Relaxed surfaces of Nd3Bi2Se (P-3m1)

Miller indices refer to the conventional cell with roughly a = 4.5 Å, c = 10.9 Å. A slab's termination, or an adsorbate's site, needn't be the most stable one. Unless it was free, the lattice is the bulk crystal's, which may come from another functional.

A (10-12) slab (10 Bi, 15 Nd and 5 Se atoms), relaxed in r2SCAN+rVV10:
30
Lattice="4.4579 0 0 0 13.356 0 0 0 28.3109" pbc="T T F"
Bi 2.229 6.594 7.594
Bi 2.229 11.235 7.724
Se 2.229 2.187 7.913
Nd 0 4.316 7.94
Nd 0 8.924 7.919
Nd 0 0.088 8.198
Nd 2.229 6.675 10.947
Nd 2.229 2.051 11.003
Bi 0 4.365 10.991
Bi 0 8.968 11.019
Nd 2.229 11.258 11.098
Se 0 13.331 11.079
Bi 2.229 6.726 14.129
Nd 0 13.183 14.094
Bi 2.229 2.131 14.181
Nd 0 4.428 14.155
Nd 0 9.03 14.217
Se 2.229 11.106 14.155
Se 0 8.881 17.231
Nd 2.229 10.955 17.213
Bi 0 4.492 17.319
Nd 2.229 6.806 17.308
Bi 0 13.245 17.292
Nd 2.229 2.181 17.364
Nd 0 8.768 20.113
Nd 0 4.541 20.371
Se 2.229 6.67 20.398
Nd 0 13.288 20.392
Bi 2.229 10.977 20.586
Bi 2.229 2.263 20.717

A (10-13) slab (20 Bi, 30 Nd and 10 Se atoms), relaxed in r2SCAN+rVV10:
60
Lattice="8.9158 0 0 2.2289 15.903 0 0 0 28.748" pbc="T T F"
Se 8.917 4.005 7.837
Nd 2.047 5.999 8.266
Nd 6.87 5.996 8.265
Bi 4.459 8.103 8.319
Bi 8.914 8.278 8.396
Nd 2.272 10.406 9.161
Nd 6.644 10.409 9.163
Bi 8.918 12.64 9.373
Bi 4.456 12.679 9.378
Nd 2.215 14.693 10.34
Nd 6.701 14.674 10.356
Se 2.24 0.864 10.456
Se 6.675 0.87 10.451
Nd 8.919 2.961 10.619
Nd 4.456 2.822 10.968
Bi 2.254 5.187 11.219
Bi 6.663 5.185 11.22
Nd 4.458 7.483 11.678
Nd 8.916 7.512 11.672
Bi 2.235 9.731 12.174
Bi 6.681 9.731 12.174
Nd 4.46 11.966 12.684
Nd 8.915 11.976 12.676
Se 2.231 13.997 13.142
Se 6.685 13.995 13.157
Nd 2.218 0.157 13.459
Nd 6.697 0.151 13.459
Bi 8.915 2.416 13.87
Bi 4.459 2.396 13.991
Nd 2.229 4.656 14.374
Nd 6.687 4.656 14.374
Bi 8.915 6.917 14.757
Bi 4.459 6.897 14.878
Nd 2.24 9.156 15.289
Nd 6.677 9.161 15.289
Se 4.456 11.218 15.606
Se 8.918 11.221 15.591
Nd 2.227 13.25 16.063
Nd 6.688 13.239 16.072
Bi 4.452 15.485 16.574
Bi 8.921 15.485 16.574
Nd 4.457 1.801 17.076
Nd 8.915 1.83 17.07
Bi 2.204 4.126 17.529
Bi 6.711 4.127 17.528
Nd 8.918 6.491 17.78
Nd 4.455 6.352 18.129
Se 2.217 8.449 18.292
Se 6.698 8.443 18.297
Nd 4.472 10.523 18.408
Nd 8.902 10.542 18.392
Bi 2.231 12.537 19.37
Bi 6.684 12.576 19.375
Nd 4.415 14.809 19.587
Nd 8.959 14.807 19.585
Bi 4.459 1.035 20.352
Bi 8.915 1.21 20.428
Nd 2.411 3.314 20.482
Nd 6.504 3.317 20.483
Se 4.456 5.308 20.911
